Relaxed structures from a DFT study of the ligand transfer F* + Hacac → acac* + HF, which hands acac to a top Al atom (originally bonded to 3 O and 3 F) on fluorinated α-Al2O3(0001), with 15.3 F per nm²

They can include metastable forms and reference structures, such as a clean host or a free molecule. Learned potentials proposed many of the starting structures, and made any amorphous part.

A slab (Al42C5F42H8O44), relaxed in r2SCAN+rVV10 with the first 28 atoms held:
141
Lattice="12.5758 0 0 -6.2879 10.891 0 0 0 25" pbc="T T F"
F 10.91 0.639 6
F 1.387 1.123 6.001
F 3.873 1.349 6.001
F 6.419 2.195 6.001
F 9.472 2.679 6
F -0.618 2.905 6
F 1.928 3.751 6
F 4.981 4.235 6
F 7.466 4.461 6
F -2.563 5.307 6
F 0.489 5.791 6
F 2.975 6.017 6
F 5.521 6.863 6
F -4.002 7.347 6
F -1.516 7.573 6
F 1.03 8.419 6.001
F 4.082 8.903 6
F 6.568 9.129 6
F -3.462 9.975 6
F -0.409 10.459 6
F 2.077 10.684 6
Al 5.391 1.038 6.824
Al 0.899 2.593 6.824
Al 8.984 4.149 6.824
Al 4.492 5.705 6.824
Al 0.001 7.261 6.824
Al -4.491 8.817 6.824
Al 3.594 10.373 6.824
Al 2.695 0.519 7.153
Al 10.78 2.074 7.153
Al 6.289 3.631 7.153
Al 1.798 5.186 7.152
Al -2.695 6.742 7.152
Al 5.391 8.298 7.153
Al 0.899 9.854 7.152
O 4.281 0.077 8.065
O 6.779 0.557 8.066
O 9.605 0.924 8.066
O -0.212 1.632 8.066
O 2.287 2.112 8.065
O 5.114 2.48 8.066
O 7.873 3.188 8.066
O 10.371 3.668 8.065
O 0.622 4.036 8.066
O 3.382 4.743 8.066
O 5.88 5.224 8.066
O 8.706 5.591 8.066
O -1.11 6.299 8.066
O 1.389 6.779 8.066
O 4.215 7.147 8.066
O 6.975 7.855 8.066
O -3.103 8.335 8.064
O -0.276 8.703 8.065
O 2.483 9.412 8.066
O 4.981 9.892 8.067
O -4.768 10.259 8.066
Al 0.001 0 8.886
Al 8.086 1.557 8.881
Al 3.594 3.112 8.879
Al -0.898 4.667 8.879
Al 7.186 6.224 8.884
Al 2.696 7.78 8.881
Al -1.796 9.335 8.878
Al 5.392 1.037 9.425
Al 0.898 2.593 9.425
Al 8.982 4.151 9.426
Al 4.493 5.705 9.426
Al 0.001 7.261 9.425
Al -4.492 8.817 9.426
Al 3.595 10.372 9.426
O 8.363 0.113 10.243
O 11.188 0.483 10.244
O 1.112 0.962 10.24
O 3.871 1.669 10.241
O 6.697 2.038 10.244
O 9.197 2.518 10.242
O -0.622 3.227 10.24
O 2.205 3.594 10.242
O 4.705 4.072 10.243
O 7.463 4.781 10.244
O -2.285 5.151 10.241
O 0.215 5.629 10.243
O 2.972 6.334 10.242
O 5.799 6.705 10.241
O 8.299 7.185 10.241
O -1.518 7.891 10.24
O 1.307 8.261 10.242
O 3.806 8.739 10.241
O 6.564 9.449 10.241
O -3.18 9.818 10.236
O -0.681 10.296 10.241
Al 2.696 0.517 11.156
Al 10.78 2.075 11.16
Al 6.29 3.632 11.164
Al 1.798 5.186 11.161
Al -2.696 6.744 11.163
Al 5.391 8.298 11.165
Al 0.901 9.854 11.161
Al 8.087 1.556 11.477
Al 3.594 3.111 11.473
Al -0.9 4.67 11.472
Al 7.187 6.227 11.483
Al 2.696 7.779 11.476
Al -1.795 9.335 11.469
Al 6.287 10.889 11.487
F 7.058 0.401 12.313
F 9.602 1.245 12.311
F -0.478 1.48 12.302
F 2.564 1.956 12.31
F 5.106 2.798 12.313
F 7.599 3.023 12.313
F -1.924 3.515 12.312
F 0.614 4.353 12.313
F 3.104 4.575 12.315
F 6.158 5.068 12.312
F 8.705 5.909 12.309
F -1.382 6.137 12.312
F 1.666 6.623 12.311
F 4.208 7.462 12.31
F 6.698 7.695 12.307
F -2.823 8.183 12.305
F -0.282 9.023 12.312
F 2.208 9.246 12.312
F 5.253 9.734 12.308
F -4.761 10.567 12.291
F -2.275 10.805 12.305
H 0.648 2.557 14.311
H -1.405 9.688 14.805
O -4.496 8.915 14.918
H -5.616 9.924 14.852
O -5.997 10.881 14.89
H -2.137 8.062 14.959
C 1.339 0.744 15.157
C -3.528 9.671 15.163
C 2.586 0.191 15.307
C 1.05 2.197 15.26
C -2.154 9.086 15.324
H 3.435 0.828 15.51
H 1.944 2.764 15.51
H 0.283 2.367 16.019
H -1.884 9.09 16.384

A slab (Al42C5F42H8O44), relaxed in r2SCAN+rVV10 with the first 28 atoms held:
141
Lattice="12.5758 0 0 -6.2879 10.891 0 0 0 25" pbc="T T F"
F 10.91 0.639 6
F 1.387 1.123 6.001
F 3.873 1.349 6.001
F 6.419 2.195 6.001
F 9.472 2.679 6
F -0.618 2.905 6
F 1.928 3.751 6
F 4.981 4.235 6
F 7.466 4.461 6
F -2.563 5.307 6
F 0.489 5.791 6
F 2.975 6.017 6
F 5.521 6.863 6
F -4.002 7.347 6
F -1.516 7.573 6
F 1.03 8.419 6.001
F 4.082 8.903 6
F 6.568 9.129 6
F -3.462 9.975 6
F -0.409 10.459 6
F 2.077 10.684 6
Al 5.391 1.038 6.824
Al 0.899 2.593 6.824
Al 8.984 4.149 6.824
Al 4.492 5.705 6.824
Al 0.001 7.261 6.824
Al -4.491 8.817 6.824
Al 3.594 10.373 6.824
Al 2.695 0.519 7.153
Al 10.781 2.074 7.153
Al 6.289 3.63 7.152
Al 1.797 5.186 7.153
Al -2.694 6.743 7.152
Al 5.39 8.299 7.153
Al 0.899 9.854 7.153
O 4.28 0.076 8.066
O 6.778 0.556 8.066
O 9.604 0.924 8.066
O -0.212 1.632 8.066
O 2.287 2.112 8.066
O 5.114 2.48 8.066
O 7.873 3.188 8.066
O 10.371 3.668 8.066
O 0.622 4.037 8.066
O 3.382 4.743 8.066
O 5.88 5.223 8.065
O 8.706 5.591 8.065
O -1.11 6.3 8.066
O 1.389 6.78 8.066
O 4.215 7.147 8.065
O 6.974 7.856 8.065
O -3.103 8.335 8.065
O -0.276 8.703 8.066
O 2.483 9.412 8.065
O 4.981 9.892 8.066
O -4.768 10.259 8.066
Al 0.001 0.001 8.888
Al 8.085 1.556 8.881
Al 3.594 3.111 8.881
Al -0.897 4.667 8.88
Al 7.187 6.224 8.877
Al 2.696 7.78 8.879
Al -1.796 9.335 8.883
Al 5.39 1.037 9.426
Al 0.898 2.593 9.426
Al 8.983 4.149 9.425
Al 4.491 5.703 9.424
Al 0.001 7.261 9.425
Al -4.491 8.819 9.425
Al 3.595 10.373 9.425
O 8.362 0.112 10.243
O 11.188 0.483 10.242
O 1.112 0.962 10.242
O 3.871 1.67 10.24
O 6.697 2.038 10.243
O 9.196 2.517 10.242
O -0.622 3.228 10.239
O 2.205 3.595 10.242
O 4.705 4.073 10.243
O 7.463 4.78 10.242
O -2.287 5.152 10.241
O 0.214 5.631 10.243
O 2.972 6.335 10.242
O 5.798 6.705 10.239
O 8.299 7.184 10.239
O -1.518 7.892 10.243
O 1.308 8.262 10.243
O 3.806 8.738 10.239
O 6.565 9.449 10.241
O -3.181 9.816 10.24
O -0.683 10.296 10.242
Al 2.696 0.518 11.161
Al 10.781 2.076 11.162
Al 6.288 3.63 11.163
Al 1.797 5.186 11.164
Al -2.694 6.743 11.156
Al 5.392 8.299 11.154
Al 0.899 9.854 11.163
Al 0.002 0.006 11.493
Al 8.085 1.556 11.475
Al 3.592 3.11 11.477
Al -0.898 4.668 11.476
Al 7.186 6.224 11.47
Al 2.697 7.779 11.473
Al -1.797 9.337 11.481
F 7.06 0.4 12.313
F 9.599 1.243 12.313
F -0.485 1.484 12.3
F 2.564 1.955 12.309
F 5.108 2.8 12.312
F 7.599 3.024 12.312
F -1.933 3.517 12.307
F 0.616 4.357 12.312
F 3.108 4.58 12.312
F 6.16 5.071 12.313
F 8.7 5.911 12.311
F -1.388 6.135 12.313
F 1.67 6.626 12.314
F 4.211 7.466 12.312
F 6.704 7.694 12.301
F -2.827 8.177 12.309
F -0.281 9.021 12.312
F 2.212 9.246 12.313
F 5.245 9.733 12.297
F -4.763 10.565 12.295
F -2.277 10.809 12.307
H 3.903 10.697 14.639
H -3.349 7.065 14.667
H 3.817 8.93 14.891
H -4.739 10.314 14.898
O -6.164 10.841 14.851
O -4.045 9.568 15.03
C 5.774 9.799 15.137
C 4.277 9.86 15.225
C -4.761 8.503 15.317
C 6.444 8.566 15.392
C -3.969 7.267 15.542
H 5.878 7.673 15.616
H 7.965 6.413 15.741
H 3.991 10.015 16.269
H -3.291 7.416 16.386

A slab (Al42C5F42H8O44), relaxed in r2SCAN+rVV10 with the first 28 atoms held:
141
Lattice="12.5758 0 0 -6.2879 10.891 0 0 0 25" pbc="T T F"
F 10.91 0.639 6
F 1.387 1.123 6.001
F 3.873 1.349 6.001
F 6.419 2.195 6.001
F 9.472 2.679 6
F -0.618 2.905 6
F 1.928 3.751 6
F 4.981 4.235 6
F 7.466 4.461 6
F -2.563 5.307 6
F 0.489 5.791 6
F 2.975 6.017 6
F 5.521 6.863 6
F -4.002 7.347 6
F -1.516 7.573 6
F 1.03 8.419 6.001
F 4.082 8.903 6
F 6.568 9.129 6
F -3.462 9.975 6
F -0.409 10.459 6
F 2.077 10.684 6
Al 5.391 1.038 6.824
Al 0.899 2.593 6.824
Al 8.984 4.149 6.824
Al 4.492 5.705 6.824
Al 0.001 7.261 6.824
Al -4.491 8.817 6.824
Al 3.594 10.373 6.824
Al 2.696 0.518 7.153
Al 10.78 2.075 7.153
Al 6.289 3.631 7.153
Al 1.797 5.186 7.152
Al -2.695 6.742 7.153
Al 5.391 8.298 7.153
Al 0.899 9.854 7.152
O 4.28 0.076 8.066
O 6.778 0.556 8.066
O 9.604 0.924 8.066
O -0.211 1.632 8.066
O 2.287 2.112 8.066
O 5.114 2.479 8.066
O 7.873 3.188 8.066
O 10.371 3.667 8.066
O 0.622 4.036 8.066
O 3.381 4.743 8.065
O 5.88 5.223 8.066
O 8.706 5.591 8.067
O -1.11 6.3 8.066
O 1.388 6.78 8.066
O 4.215 7.147 8.064
O 6.975 7.855 8.066
O -3.102 8.335 8.066
O -0.276 8.703 8.066
O 2.482 9.412 8.065
O 4.981 9.892 8.065
O -4.767 10.26 8.065
Al 0.001 0 8.881
Al 8.085 1.557 8.88
Al 3.594 3.112 8.878
Al -0.898 4.668 8.881
Al 7.187 6.224 8.889
Al 2.696 7.78 8.877
Al -1.796 9.335 8.882
Al 5.39 1.036 9.425
Al 0.899 2.592 9.426
Al 8.983 4.151 9.427
Al 4.493 5.704 9.424
Al 0 7.261 9.426
Al -4.49 8.815 9.426
Al 3.594 10.375 9.424
O 8.362 0.113 10.244
O 11.188 0.485 10.241
O 1.112 0.962 10.243
O 3.869 1.667 10.241
O 6.696 2.038 10.242
O 9.196 2.517 10.244
O -0.62 3.224 10.243
O 2.205 3.594 10.242
O 4.703 4.07 10.239
O 7.464 4.78 10.245
O -2.283 5.149 10.241
O 0.216 5.629 10.242
O 2.971 6.334 10.24
O 5.8 6.703 10.238
O 8.3 7.184 10.242
O -1.519 7.892 10.242
O 1.307 8.261 10.244
O 3.805 8.74 10.235
O 6.564 9.451 10.236
O -3.183 9.817 10.242
O -0.683 10.296 10.243
Al 5.39 8.298 11.149
Al 2.694 0.516 11.164
Al 10.781 2.074 11.162
Al 6.288 3.632 11.159
Al 1.797 5.186 11.16
Al -2.695 6.741 11.165
Al 0.9 9.854 11.163
Al 8.084 1.558 11.476
Al 3.593 3.108 11.471
Al -0.898 4.668 11.477
Al 7.189 6.226 11.495
Al 2.697 7.778 11.471
Al -1.796 9.334 11.477
Al -6.287 10.889 11.478
F 7.06 0.4 12.315
F 9.598 1.242 12.315
F -0.489 1.464 12.315
F 2.565 1.956 12.312
F 5.106 2.797 12.311
F 7.594 3.024 12.314
F -1.924 3.511 12.312
F 0.619 4.355 12.311
F 3.11 4.577 12.313
F 6.142 5.068 12.3
F 8.709 5.904 12.306
F -1.378 6.137 12.31
F 1.674 6.623 12.314
F 4.214 7.46 12.296
F 6.704 7.713 12.288
F -2.823 8.18 12.312
F -0.279 9.023 12.312
F 2.214 9.245 12.314
F 5.24 9.738 12.294
F -4.772 10.574 12.308
F -2.281 10.804 12.311
H 4.388 4.683 14.635
H 4.132 10.324 14.55
O 6.904 6.529 14.877
H 6.868 8.064 14.898
H 6.064 4.174 14.975
O 6.385 8.96 15.016
C 5.714 6.273 15.175
C 5.261 4.845 15.271
C 5.146 8.63 15.313
C 4.767 7.315 15.421
C 4.223 9.779 15.494
H 3.742 7.071 15.661
H 3.235 9.452 15.812
H 4.635 10.474 16.228
H 4.956 4.621 16.297

A slab (Al42C5F41H7O44), relaxed in r2SCAN+rVV10 with the first 28 atoms held:
139
Lattice="12.5758 0 0 -6.2879 10.891 0 0 0 25" pbc="T T F"
F 10.91 0.639 6
F 1.387 1.123 6.001
F 3.873 1.349 6.001
F 6.419 2.195 6.001
F 9.472 2.679 6
F -0.618 2.905 6
F 1.928 3.751 6
F 4.981 4.235 6
F 7.466 4.461 6
F -2.563 5.307 6
F 0.489 5.791 6
F 2.975 6.017 6
F 5.521 6.863 6
F -4.002 7.347 6
F -1.516 7.573 6
F 1.03 8.419 6.001
F 4.082 8.903 6
F 6.568 9.129 6
F -3.462 9.975 6
F -0.409 10.459 6
F 2.077 10.684 6
Al 5.391 1.038 6.824
Al 0.899 2.593 6.824
Al 8.984 4.149 6.824
Al 4.492 5.705 6.824
Al 0.001 7.261 6.824
Al -4.491 8.817 6.824
Al 3.594 10.373 6.824
Al 6.295 3.634 7.15
Al 1.793 5.195 7.146
Al -2.695 6.736 7.143
Al 0.903 9.858 7.15
Al 2.67 0.507 7.157
Al 10.795 2.055 7.166
Al 5.396 8.324 7.165
O 9.568 0.931 8.03
O 2.31 2.133 8.042
O 6.989 7.817 8.028
O -3.09 8.314 8.046
O 4.273 0.087 8.092
O 6.762 0.56 8.072
O -0.193 1.641 8.082
O 5.107 2.48 8.084
O 7.861 3.19 8.069
O 10.37 3.663 8.072
O 0.636 4.05 8.076
O 3.376 4.764 8.068
O 5.876 5.221 8.069
O 8.711 5.58 8.065
O -1.102 6.296 8.068
O 1.396 6.783 8.078
O 4.216 7.15 8.081
O -0.271 8.703 8.069
O 2.468 9.411 8.069
O 4.97 9.897 8.073
O -4.761 10.253 8.079
Al 3.582 3.139 8.806
Al 8.086 1.554 8.87
Al -0.898 4.661 8.878
Al 7.194 6.215 8.875
Al 2.701 7.8 8.888
Al -1.798 9.313 8.858
Al 6.274 10.887 9.117
Al 5.383 1.032 9.438
Al 0.89 2.589 9.408
Al 8.991 4.141 9.423
Al 4.518 5.758 9.429
Al 0.014 7.255 9.429
Al -4.521 8.776 9.371
Al 3.601 10.391 9.409
O 8.337 0.112 10.235
O 11.114 0.518 10.168
O 1.175 1.037 10.216
O 9.177 2.514 10.243
O 4.742 4.095 10.225
O 7.474 4.779 10.248
O -2.282 5.148 10.24
O 8.318 7.166 10.228
O 6.596 9.38 10.155
O -3.159 9.736 10.183
O 3.819 1.663 10.342
O 6.67 2.043 10.263
O -0.612 3.23 10.25
O 2.216 3.6 10.28
O 0.221 5.632 10.265
O 2.997 6.328 10.286
O 5.814 6.725 10.259
O -1.496 7.882 10.256
O 1.318 8.252 10.265
O 3.814 8.768 10.266
O -0.689 10.298 10.258
Al 2.6 0.355 10.945
Al 10.812 1.989 11.11
Al 6.335 3.643 11.161
Al 1.779 5.206 11.178
Al -2.692 6.739 11.152
Al 5.468 8.474 11.175
Al 0.907 9.853 11.164
Al 3.674 3.198 11.354
Al 8.097 1.548 11.466
Al -0.922 4.641 11.472
Al 7.175 6.261 11.463
Al 2.752 7.8 11.487
Al -1.789 9.341 11.466
F -4.704 10.419 12.244
F -2.377 10.854 12.242
F 7.061 0.406 12.323
F 9.597 1.223 12.316
F 5.057 2.812 12.339
F 7.585 3.005 12.336
F -1.95 3.485 12.291
F 0.6 4.369 12.343
F 6.167 5.071 12.315
F 8.688 5.93 12.315
F -1.399 6.114 12.323
F 4.272 7.587 12.344
F 6.737 7.728 12.33
F -2.811 8.192 12.316
F -0.297 9.057 12.343
F 2.2 9.247 12.335
F -0.523 1.536 12.39
F 3.066 4.464 12.382
F 1.745 6.619 12.357
F 5.416 9.862 12.439
Al 0.241 0.184 13.129
O 1.555 1.424 13.739
H 3.728 2.549 14.626
H 2.481 3.782 14.658
O 6.046 10.657 14.785
C 1.76 1.817 14.936
C 2.81 2.855 15.132
C 0.089 0.311 15.909
C 1.042 1.31 16.031
H 3.015 3.041 16.182
H 4.58 10.764 16.929
H 1.26 1.698 17.014
C 5.654 10.664 17.095
H 5.859 9.594 17.18
H 12.224 0.275 18.016
